Relaxed point defects in ZnGeN2 (I-42d)

Each is one defect in a periodic cell, named by the atoms that it adds and removes. Nearby atoms may have rearranged, and its site needn't be the most stable one. Unless it was free, the lattice is the bulk crystal's, which may come from another functional.

Zn in place of one Ge atom (Ge19N40Zn21, charge -1, atomic moments summing to 0.8 μB), relaxed in r2SCAN:
80
Lattice="-4.5519 0 8.7426 -9.1039 4.5519 0 -6.8279 -6.8279 -4.3713" pbc="T T T"
Zn -15.925 -2.277 -4.364
N -12.632 -3.415 -3.301
N -14.654 -1.138 -3.283
Zn -11.377 -4.555 -2.194
Zn -6.835 -4.563 -2.184
Ge -13.672 -2.305 -2.183
Ge -9.111 -2.284 -2.191
Zn -11.385 -0.005 -2.183
N -8.016 -5.759 -1.158
N -14.754 -3.364 -1.154
N -10.252 -3.277 -1.095
N -5.692 -3.283 -1.098
N -12.527 -1.274 -1.1
N -7.968 -1.282 -1.1
N -3.41 -1.279 -1.1
N -10.238 1.268 -1.099
Zn -9.086 -4.564 -0.014
Zn -15.937 -2.258 -0.011
Ge -11.393 -2.278 -0.004
Ge -6.833 -2.289 0
Zn -13.681 -0.023 0.01
Zn -9.107 -0.013 -0.009
Zn -4.551 -0.023 0.002
Ge -11.377 2.273 -0.003
Ge -6.818 2.263 0.003
N -10.364 -5.692 1.1
N -12.385 -3.417 1.098
N -7.836 -3.409 1.102
N -5.823 -1.154 1.094
N -10.381 -1.142 1.09
N -12.385 1.138 1.087
N -7.831 1.113 1.074
N -3.304 1.13 1.062
N -10.378 3.413 1.078
N -14.877 -1.088 1.17
Ge -11.375 -4.55 2.185
Zn -18.176 -2.272 2.187
Zn -13.676 -2.268 2.177
Zn -9.102 -2.275 2.187
Zn -4.543 -2.278 2.194
Ge -15.901 0.013 2.194
Ge -11.383 0 2.184
Ge -6.822 -0.004 2.183
Ge -2.263 0.028 2.177
Zn -9.098 2.284 2.18
N -12.509 -5.559 3.279
N -14.789 -3.556 3.277
N -10.24 -3.544 3.281
N -17.06 -0.989 3.284
N -12.507 -0.998 3.29
N -7.965 -1.001 3.279
N -3.4 -1.004 3.27
N -14.794 1.043 3.316
N -10.24 1.003 3.268
N -5.677 0.994 3.275
Ge -13.659 -4.556 4.368
Ge -9.099 -4.551 4.374
Zn -15.924 -2.275 4.353
Zn -11.382 -2.274 4.369
Zn -6.827 -2.256 4.389
Ge -13.653 0.009 4.371
Ge -9.102 0.007 4.369
Ge -4.532 0 4.368
Zn -11.353 2.289 4.374
Zn -6.839 2.283 4.356
N -12.656 -3.403 5.446
N -8.098 -3.409 5.467
N -14.661 -1.132 5.463
N -10.106 -1.138 5.46
N -5.541 -1.126 5.473
N -12.642 1.139 5.468
N -8.093 1.129 5.468
N -10.161 3.352 5.537
Ge -9.107 -2.279 6.557
Zn -11.379 -0.004 6.56
Zn -6.823 0.006 6.559
Ge -13.646 2.278 6.559
Ge -9.11 2.262 6.567
N -10.24 1.239 7.667
N -12.513 3.279 7.658

Ge in place of one N atom (Ge21N39Zn20, charge +1, atomic moments summing to 1.4 μB), loosely relaxed in r2SCAN:
80
Lattice="-4.5519 0 8.7426 -9.1039 4.5519 0 -6.8279 -6.8279 -4.3713" pbc="T T T"
N -12.585 -3.489 -3.274
Ge -14.904 -1.148 -3.299
Zn -11.307 -4.594 -2.171
Ge -9.126 -2.229 -2.195
Zn -11.404 -0.025 -2.216
Ge -13.564 -2.497 -2.021
Zn -7.088 -4.334 -1.926
N -7.967 -5.886 -1.06
N -10.202 -3.287 -1.091
N -5.666 -3.253 -1.083
N -12.467 -1.318 -1.076
N -7.954 -1.252 -1.11
N -3.407 -1.296 -1.1
N -10.246 1.242 -1.123
N -14.778 -3.443 -0.974
Zn -9.096 -4.553 0.032
Ge -15.904 -2.344 0.026
Ge -11.328 -2.289 0.023
Ge -6.797 -2.216 0.001
Zn -13.638 -0.036 -0.043
Zn -9.082 0.024 -0.015
Zn -4.523 -0.006 -0.011
Ge -11.409 2.205 -0.021
Ge -6.805 2.244 -0.004
N -7.785 -3.402 1.05
N -10.342 -5.704 1.097
N -12.363 -3.421 1.083
N -14.892 -1.164 1.05
N -10.35 -1.103 1.063
N -5.792 -1.112 1.1
N -12.406 1.098 1.08
N -7.814 1.134 1.094
N -3.233 1.114 1.079
N -10.399 3.331 1.087
Zn -9.037 -2.196 2.096
Ge -15.866 0.004 2.12
Ge -11.342 -4.534 2.155
Zn -18.181 -2.286 2.194
Zn -13.643 -2.297 2.168
Zn -4.53 -2.276 2.169
Ge -11.379 -0.016 2.176
Ge -6.794 0.021 2.194
Ge -2.262 -0.041 2.171
Zn -9.093 2.239 2.193
N -10.213 -3.42 3.135
N -12.527 -5.531 3.225
N -17.01 -0.981 3.21
N -14.77 1.008 3.246
N -14.793 -3.554 3.267
N -12.519 -1.026 3.252
N -7.934 -0.991 3.267
N -3.389 -1.03 3.272
N -10.244 0.982 3.27
N -5.643 0.998 3.291
Ge -9.002 -4.371 4.175
Zn -11.374 -2.278 4.335
Zn -6.768 -2.245 4.328
Ge -13.652 -0.019 4.333
Ge -13.655 -4.544 4.36
Zn -15.941 -2.279 4.358
Ge -9.102 -0.017 4.355
Ge -4.508 -0.018 4.369
Zn -11.362 2.25 4.368
Zn -6.781 2.18 4.46
N -12.681 -3.368 5.443
N -8.043 -3.365 5.426
N -10.111 -1.156 5.437
N -14.678 -1.127 5.436
N -12.638 1.099 5.426
N -5.517 -1.146 5.463
N -8.107 1.083 5.488
N -10.111 3.382 5.48
Ge -9.094 -2.27 6.523
Zn -11.361 -0.005 6.531
Zn -6.84 -0.046 6.523
Ge -13.643 2.209 6.514
Ge -9.097 2.247 6.561
N -10.231 1.243 7.644
N -12.497 3.222 7.607
Zn -4.812 -0.254 8.455

Ge in place of one N atom (Ge21N39Zn20, charge +3), relaxed in r2SCAN:
80
Lattice="-4.5519 0 8.7426 -9.1039 4.5519 0 -6.8279 -6.8279 -4.3713" pbc="T T T"
N -12.619 -3.44 -3.276
Ge -14.928 -1.123 -3.277
Zn -11.325 -4.575 -2.169
Ge -9.131 -2.204 -2.177
Zn -11.398 -0.02 -2.205
Ge -13.579 -2.515 -1.98
Zn -7.154 -4.28 -1.872
N -7.926 -5.885 -1.103
N -10.217 -3.274 -1.093
N -5.666 -3.285 -1.092
N -12.492 -1.3 -1.08
N -3.415 -1.286 -1.08
N -7.952 -1.249 -1.094
N -10.251 1.255 -1.114
N -14.793 -3.446 -0.957
Zn -9.11 -4.536 0.031
Ge -11.34 -2.275 0.029
Ge -6.802 -2.214 0.016
Zn -13.635 -0.031 0.001
Zn -9.086 0.033 -0.009
Zn -4.542 0.009 -0.002
Ge -11.418 2.204 -0.01
Ge -6.821 2.251 0.015
Ge -15.903 -2.346 0.052
N -10.341 -5.688 1.092
N -12.381 -3.409 1.083
N -7.798 -3.405 1.055
N -14.905 -1.158 1.076
N -10.366 -1.09 1.065
N -5.792 -1.115 1.107
N -12.408 1.115 1.106
N -7.825 1.139 1.107
N -3.246 1.131 1.086
N -10.39 3.352 1.1
Ge -11.342 -4.507 2.14
Zn -9.035 -2.163 2.085
Ge -15.876 0.014 2.138
Zn -18.192 -2.276 2.193
Zn -13.642 -2.282 2.19
Zn -4.541 -2.272 2.188
Ge -11.382 -0.005 2.197
Ge -6.801 0.022 2.2
Ge -2.286 -0.035 2.171
Zn -9.105 2.228 2.211
N -10.235 -3.38 3.128
N -17.047 -0.969 3.243
N -12.49 -5.503 3.274
N -14.798 -3.538 3.28
N -12.528 -1.007 3.268
N -7.941 -0.991 3.282
N -3.392 -1.016 3.286
N -14.79 1.017 3.271
N -10.248 0.99 3.29
N -5.652 1.011 3.288
Ge -9.01 -4.296 4.138
Zn -6.77 -2.233 4.34
Ge -13.674 -4.52 4.379
Zn -15.938 -2.256 4.371
Zn -11.381 -2.238 4.351
Ge -13.651 0.002 4.352
Ge -9.105 -0.006 4.371
Ge -4.521 -0.002 4.371
Zn -11.367 2.258 4.377
Zn -6.79 2.172 4.473
N -14.676 -1.116 5.446
N -12.67 -3.36 5.453
N -8.077 -3.386 5.452
N -10.114 -1.141 5.456
N -5.531 -1.122 5.481
N -12.641 1.125 5.451
N -8.112 1.097 5.513
N -10.126 3.398 5.494
Ge -9.105 -2.249 6.54
Zn -11.368 0.007 6.546
Zn -6.86 -0.035 6.533
Ge -13.653 2.23 6.526
Ge -9.109 2.263 6.578
N -10.248 1.266 7.658
N -12.512 3.275 7.655
Zn -4.883 -0.266 8.432

Ge in place of one N atom (Ge21N39Zn20, charge +5), loosely relaxed in r2SCAN:
80
Lattice="-4.5519 0 8.7426 -9.1039 4.5519 0 -6.8279 -6.8279 -4.3713" pbc="T T T"
N -12.651 -3.393 -3.32
Zn -11.352 -4.575 -2.151
Zn -11.303 -0.036 -2.177
Ge -9.07 -2.253 -2.15
Ge -13.486 -2.517 -1.98
Zn -6.966 -4.465 -1.611
N -14.831 -3.328 -1.094
N -10.208 -3.292 -1.104
N -12.482 -1.278 -1.101
N -7.935 -1.266 -1.083
N -3.41 -1.284 -1.072
N -10.228 1.258 -1.09
N -8.014 -5.904 -1.037
N -5.649 -3.248 -1.036
Zn -9.301 4.189 -0.178
Zn -9.13 -4.559 0.038
Ge -15.947 -2.339 0.042
Ge -11.316 -2.273 0.011
Zn -13.606 -0.022 0.013
Zn -9.079 0.02 0
Zn -4.564 -0.026 0.009
Ge -11.409 2.214 -0.001
Ge -6.825 2.23 -0.003
Ge -6.805 -2.211 0.052
N -14.897 -1.172 1.037
N -10.355 -5.719 1.095
N -12.384 -3.4 1.061
N -7.821 -3.421 1.091
N -10.35 -1.134 1.101
N -5.798 -1.126 1.138
N -12.392 1.109 1.102
N -7.819 1.133 1.109
N -3.303 1.118 1.105
N -10.415 3.358 1.121
Ge -11.379 -4.555 2.049
Zn -9.013 -2.159 2.108
Ge -15.837 -0.005 2.11
Zn -18.203 -2.312 2.173
Zn -13.644 -2.277 2.175
Zn -4.535 -2.29 2.194
Ge -11.367 0.006 2.189
Ge -6.804 0.017 2.207
Ge -2.309 -0.041 2.189
Zn -9.121 2.217 2.18
N -14.815 -3.535 3.238
N -17.003 -1.034 3.211
N -12.536 -0.998 3.237
N -7.936 -1.006 3.304
N -3.414 -1.032 3.286
N -14.795 0.99 3.279
N -10.234 0.987 3.293
N -5.673 1.02 3.298
N -12.395 -5.457 3.415
N -10.301 -3.605 3.36
Ge -8.734 -4.305 4.144
Zn -6.731 -2.223 4.346
Ge -13.815 -4.543 4.37
Zn -15.896 -2.268 4.376
Zn -11.396 -2.062 4.376
Ge -13.644 -0.006 4.358
Ge -9.085 0.007 4.372
Ge -4.536 -0.02 4.355
Zn -11.381 2.249 4.366
Zn -6.826 2.217 4.409
Ge -11.172 -4.741 4.792
N -12.608 -3.465 5.407
N -8.036 -3.405 5.52
N -14.613 -1.179 5.452
N -10.082 -1.131 5.474
N -5.522 -1.124 5.496
N -12.636 1.108 5.45
N -8.076 1.125 5.499
N -10.123 3.374 5.475
Zn -6.884 -0.105 6.498
Ge -13.638 2.22 6.53
Ge -9.103 -2.25 6.575
Zn -11.369 0.01 6.563
Ge -9.131 2.247 6.559
N -12.486 3.248 7.629
N -10.231 1.248 7.667

Ge in place of one N atom (Ge21N39Zn20, charge -1), loosely relaxed in r2SCAN:
80
Lattice="-4.5519 0 8.7426 -9.1039 4.5519 0 -6.8279 -6.8279 -4.3713" pbc="T T T"
N -12.563 -3.504 -3.253
Ge -14.953 -1.141 -3.282
Zn -11.306 -4.584 -2.152
Ge -9.147 -2.217 -2.182
Zn -11.432 -0.002 -2.202
Ge -13.578 -2.4 -2.088
Zn -7.03 -4.358 -1.972
N -10.207 -3.274 -1.063
N -3.422 -1.279 -1.096
N -7.977 -1.227 -1.095
N -10.259 1.253 -1.104
N -8.032 -5.862 -0.988
N -14.769 -3.397 -0.986
N -5.679 -3.194 -1.046
N -12.448 -1.309 -1.048
Zn -13.663 -0.03 -0.074
Ge -15.918 -2.316 0.012
Ge -11.332 -2.276 0.048
Ge -6.811 -2.189 0.014
Zn -9.098 0.042 0.009
Zn -4.523 0.01 0.004
Ge -11.427 2.225 -0.009
Ge -6.807 2.27 0.007
Zn -9.104 -4.537 0.064
N -14.892 -1.15 1.048
N -10.365 -5.693 1.127
N -12.362 -3.411 1.106
N -7.789 -3.372 1.071
N -10.345 -1.096 1.098
N -5.806 -1.08 1.123
N -12.427 1.095 1.079
N -3.238 1.124 1.097
N -7.822 1.157 1.108
N -10.439 3.329 1.097
Zn -9.053 -2.211 2.146
Ge -15.869 0.016 2.12
Ge -11.362 -4.539 2.203
Zn -18.194 -2.271 2.22
Zn -13.658 -2.293 2.172
Zn -4.536 -2.263 2.171
Ge -11.394 -0.004 2.183
Ge -2.252 -0.018 2.195
Ge -6.803 0.051 2.214
Zn -9.1 2.289 2.195
N -12.595 -5.529 3.192
N -10.206 -3.445 3.176
N -16.991 -0.968 3.196
N -14.769 1.02 3.247
N -14.807 -3.542 3.279
N -12.525 -1.025 3.262
N -7.943 -0.967 3.278
N -3.409 -1.017 3.279
N -10.259 1.002 3.272
N -5.652 1.016 3.319
Ge -9.017 -4.453 4.263
Zn -6.78 -2.234 4.334
Ge -13.665 -0.018 4.338
Ge -13.654 -4.54 4.369
Zn -15.965 -2.269 4.365
Zn -11.377 -2.301 4.357
Ge -9.121 0 4.359
Ge -4.514 -0.004 4.392
Zn -11.374 2.273 4.379
Zn -6.799 2.225 4.461
N -8.028 -3.324 5.425
N -10.124 -1.142 5.443
N -12.652 1.1 5.424
N -12.723 -3.336 5.458
N -14.702 -1.104 5.45
N -5.525 -1.143 5.468
N -8.127 1.101 5.48
N -10.113 3.395 5.487
Ge -9.104 -2.269 6.528
Zn -11.372 0.006 6.541
Zn -6.851 -0.035 6.525
Ge -13.653 2.213 6.525
Ge -9.105 2.261 6.568
N -12.498 3.195 7.587
N -10.235 1.247 7.654
Zn -4.747 -0.206 8.526

Ge in place of one N atom (Ge21N39Zn20, charge +2, atomic moments summing to 0.8 μB), relaxed in r2SCAN:
80
Lattice="-4.5519 0 8.7426 -9.1039 4.5519 0 -6.8279 -6.8279 -4.3713" pbc="T T T"
N -12.597 -3.458 -3.265
Ge -14.924 -1.142 -3.283
Zn -11.318 -4.579 -2.162
Ge -9.134 -2.209 -2.184
Zn -11.399 -0.007 -2.203
Ge -13.562 -2.486 -1.997
Zn -7.166 -4.312 -1.891
N -7.963 -5.884 -1.062
N -10.209 -3.275 -1.085
N -5.675 -3.291 -1.111
N -12.474 -1.296 -1.069
N -3.423 -1.287 -1.084
N -7.954 -1.249 -1.099
N -10.248 1.261 -1.105
N -14.783 -3.429 -0.965
Zn -9.113 -4.541 0.047
Ge -15.906 -2.34 0.046
Ge -11.333 -2.274 0.033
Ge -6.804 -2.221 0.005
Zn -13.64 -0.034 -0.012
Zn -9.083 0.032 -0.005
Zn -4.539 0.012 -0.002
Ge -11.424 2.209 -0.006
Ge -6.814 2.26 0.021
N -10.35 -5.691 1.103
N -12.373 -3.405 1.089
N -7.792 -3.402 1.056
N -14.902 -1.157 1.07
N -10.357 -1.09 1.072
N -5.795 -1.116 1.098
N -12.414 1.107 1.098
N -7.822 1.143 1.107
N -3.243 1.128 1.087
N -10.407 3.344 1.104
Zn -9.041 -2.182 2.099
Ge -15.873 0.013 2.137
Ge -11.345 -4.51 2.155
Zn -18.188 -2.272 2.196
Zn -13.642 -2.281 2.187
Zn -4.542 -2.271 2.184
Ge -11.382 -0.005 2.192
Ge -6.801 0.022 2.197
Ge -2.284 -0.034 2.181
Zn -9.099 2.244 2.21
N -10.22 -3.403 3.146
N -12.527 -5.507 3.239
N -17.027 -0.973 3.229
N -14.802 -3.536 3.277
N -12.525 -1.006 3.272
N -7.941 -0.986 3.276
N -3.401 -1.019 3.287
N -14.781 1.019 3.265
N -10.25 0.995 3.284
N -5.652 1.007 3.291
Ge -8.998 -4.34 4.175
Zn -11.376 -2.253 4.347
Zn -6.773 -2.232 4.338
Ge -13.674 -4.525 4.369
Zn -15.941 -2.258 4.37
Ge -13.653 0.005 4.353
Ge -9.107 -0.005 4.364
Ge -4.523 -0.003 4.377
Zn -11.369 2.261 4.377
Zn -6.787 2.187 4.466
N -12.682 -3.358 5.448
N -8.053 -3.361 5.443
N -14.679 -1.11 5.448
N -10.116 -1.14 5.452
N -5.532 -1.123 5.483
N -12.644 1.13 5.457
N -8.118 1.102 5.499
N -10.124 3.396 5.492
Ge -9.101 -2.257 6.529
Zn -11.368 0.007 6.545
Zn -6.868 -0.031 6.526
Ge -13.653 2.24 6.536
Ge -9.109 2.264 6.574
N -10.249 1.267 7.657
N -12.514 3.285 7.667
Zn -4.895 -0.241 8.45

Ge in place of one N atom (Ge21N39Zn20, charge +4, atomic moments summing to 0.7 μB), loosely relaxed in r2SCAN:
80
Lattice="-4.5519 0 8.7426 -9.1039 4.5519 0 -6.8279 -6.8279 -4.3713" pbc="T T T"
N -12.603 -3.437 -3.309
Ge -13.526 -2.33 -2.161
Ge -9.099 -2.242 -2.154
Zn -11.37 -4.566 -2.137
Zn -11.295 -0.012 -2.146
Zn -6.988 -4.446 -1.617
N -14.781 -3.26 -1.148
N -10.212 -3.291 -1.094
N -12.46 -1.26 -1.088
N -7.944 -1.266 -1.087
N -3.404 -1.282 -1.08
N -10.205 1.267 -1.068
N -8.027 -5.891 -1.028
N -5.654 -3.243 -1.04
Zn -9.288 4.19 -0.176
Ge -15.917 -2.327 0.01
Ge -11.334 -2.276 0.008
Zn -13.602 -0.02 0.009
Zn -9.078 0.004 0.028
Zn -4.565 -0.027 -0.002
Ge -11.402 2.224 0.002
Ge -6.799 2.234 -0.001
Zn -9.138 -4.554 0.051
Ge -6.816 -2.212 0.054
N -14.899 -1.154 1.039
N -10.36 -5.724 1.104
N -12.376 -3.408 1.078
N -7.825 -3.419 1.097
N -10.343 -1.162 1.124
N -5.8 -1.125 1.131
N -12.384 1.114 1.103
N -7.81 1.135 1.105
N -3.315 1.117 1.106
N -10.414 3.369 1.126
Ge -11.371 -4.559 2.078
Ge -15.856 -0.002 2.13
Zn -18.178 -2.312 2.158
Zn -13.643 -2.268 2.164
Zn -4.538 -2.29 2.192
Zn -9.029 -2.22 2.173
Ge -11.355 0.005 2.186
Ge -6.806 0.013 2.208
Ge -2.312 -0.029 2.193
Zn -9.088 2.25 2.19
N -14.816 -3.54 3.207
N -16.972 -1.067 3.202
N -12.527 -0.997 3.24
N -7.934 -1.013 3.303
N -3.42 -1.028 3.283
N -14.788 0.996 3.276
N -10.22 0.996 3.281
N -5.678 1.012 3.303
N -12.442 -5.478 3.395
N -10.28 -3.689 3.434
Ge -8.781 -4.568 4.352
Ge -13.847 -4.536 4.365
Zn -15.883 -2.302 4.366
Zn -6.76 -2.253 4.354
Zn -11.381 -2.079 4.371
Ge -13.646 -0.004 4.356
Ge -9.076 0.008 4.365
Ge -4.545 -0.022 4.363
Zn -11.377 2.251 4.35
Zn -6.824 2.271 4.354
Ge -11.248 -4.753 4.821
N -12.676 -3.414 5.387
N -12.632 1.113 5.446
N -10.108 3.378 5.438
N -8.019 -3.401 5.514
N -14.635 -1.158 5.451
N -10.074 -1.129 5.471
N -5.528 -1.134 5.498
N -8.062 1.138 5.47
Zn -6.87 -0.072 6.506
Ge -13.629 2.225 6.534
Ge -9.129 2.246 6.528
Ge -9.091 -2.262 6.563
Zn -11.371 0.003 6.558
N -10.225 1.246 7.644
N -12.469 3.254 7.628

Ge in place of one Zn atom (Ge21N40Zn19, charge +2), relaxed in r2SCAN:
80
Lattice="-4.5519 0 8.7426 -9.1039 4.5519 0 -6.8279 -6.8279 -4.3713" pbc="T T T"
N -12.648 -3.402 -3.283
N -14.732 -1.217 -3.341
Zn -11.38 -4.55 -2.18
Zn -6.841 -4.526 -2.152
Ge -13.649 -2.311 -2.158
Ge -9.102 -2.273 -2.184
Zn -11.379 -0.017 -2.197
N -7.951 -5.821 -1.088
N -14.804 -3.29 -1.086
N -10.246 -3.283 -1.098
N -5.686 -3.29 -1.092
N -12.536 -1.27 -1.098
N -7.963 -1.276 -1.095
N -3.421 -1.265 -1.1
N -10.241 1.27 -1.102
Zn -9.097 -4.54 -0.002
Ge -15.922 -2.271 0.019
Ge -11.384 -2.283 -0.001
Ge -6.832 -2.282 0.002
Zn -13.646 0.016 0.016
Zn -9.105 -0.015 -0.009
Zn -4.579 -0.002 -0.005
Ge -11.387 2.269 -0.036
Ge -6.822 2.273 0.03
N -10.3 3.49 1.026
N -10.368 -5.708 1.077
N -12.391 -3.436 1.099
N -7.832 -3.419 1.097
N -14.912 -1.137 1.101
N -10.384 -1.139 1.084
N -5.827 -1.141 1.087
N -7.842 1.139 1.087
N -3.285 1.125 1.085
N -12.354 1.173 1.098
Ge -11.343 -4.549 2.152
Zn -18.178 -2.257 2.153
Zn -13.641 -2.27 2.193
Zn -9.102 -2.267 2.175
Zn -4.555 -2.272 2.18
Ge -15.92 0.004 2.187
Ge -11.372 0.003 2.185
Ge -6.833 -0.011 2.182
Ge -2.279 0.034 2.206
Zn -9.083 2.246 2.217
N -12.441 -5.632 3.332
N -14.76 -3.574 3.275
N -10.25 -3.552 3.273
N -17.064 -1.016 3.278
N -12.511 -0.992 3.279
N -7.973 -1.006 3.277
N -3.389 -1.012 3.26
N -14.79 1.012 3.283
N -10.238 1.014 3.276
N -5.69 1.002 3.264
Ge -9.097 -4.547 4.336
Ge -4.55 -0.006 4.343
Ge -13.66 -4.551 4.403
Zn -15.906 -2.276 4.367
Zn -11.383 -2.264 4.368
Zn -6.847 -2.287 4.356
Ge -13.648 0.009 4.372
Ge -9.106 -0.002 4.371
Zn -11.37 2.273 4.375
Zn -6.828 2.256 4.37
N -5.563 -1.13 5.447
N -12.641 -3.42 5.464
N -8.127 -3.445 5.47
N -14.65 -1.136 5.46
N -10.113 -1.135 5.463
N -8.099 1.136 5.471
N -12.644 1.159 5.478
N -10.108 3.415 5.474
Zn -6.858 -0.02 6.521
Ge -13.693 2.269 6.527
Ge -9.119 -2.279 6.551
Zn -11.383 -0.004 6.562
Ge -9.101 2.276 6.56
N -10.27 1.301 7.645
N -12.598 3.356 7.708
Ge -4.552 0.002 8.739
